Tl3In5Te4 (P3m1)

This crystal was built from In2Te (P-3m1; itself a constructed crystal) by replacing 37.5% of the In by Tl in an ordered pattern.

Method
r2SCAN: meta-GGA DFT (VASP), gave the structure
PBEsol: plane-wave DFT (VASP), relaxed for itself
PET-OMAD-S: machine-learned potential, relaxed for itself

Computing times, on virtual CPUs of a shared Intel Xeon server
Method | k-points | One run
r2SCAN (VASP) | 5×4×4 | not given
r2SCAN (GPAW) | 5×4×4 | 12 min on 6 CPUs
PBEsol (VASP) | 5×4×4 | not given
mBEEF (VASP) | 5×4×4 | not given
PET-OMAD-S | n/a | under 1 s on 1 CPU
One run is the wall time to compute the 12-atom cell from scratch, at fixed geometry with those k-points, plus any analysis of its bands, orbitals and charges, which differs between methods.

The density of states is a broadened average over interpolated bands, and can be 20% or more from the value at the Fermi level itself.

Structure
The crystal is trigonal (P3m1). Its primitive cell in POSCAR format:
Tl3In5Te4
1.0
0 0 5.3271
9.3353 0 0
-4.6677 8.0846 0
In Tl Te
5 3 4
Direct
0.317 0.1667 0.3333
0.6846 0.3229 0.1771
0.6846 0.3229 0.6458
0.6846 0.8542 0.1771
0.6924 0.8333 0.6667
0.3368 0.1874 0.8437
0.3368 0.6563 0.3126
0.3368 0.6563 0.8437
0.9901 0.0033 0.0066
0.9901 0.0033 0.4967
0.9561 0.5 0
0.9901 0.4934 0.4967

Properties
Formation energy (eV/atom): r2SCAN gives −0.298, PBEsol gives −0.185, PET-OMAD-S gives −0.192
Volume per atom (Å³): r2SCAN gives 33.50, PBEsol gives 31.41, PET-OMAD-S gives 31.06
Bulk modulus (GPa): PET-OMAD-S gives 26
Density of states within 0.4 eV of E_F (states/eV per atom): r2SCAN gives 0.16, PBEsol gives 0.24

It has no band gap in r2SCAN.

Stability
At 0 K, PET-OMAD-S finds no imaginary vibration in a supercell of 24 atoms. Its r2SCAN energy of mixing from In2Te and Tl2Te in the P-3m1 structure is +7 meV/atom.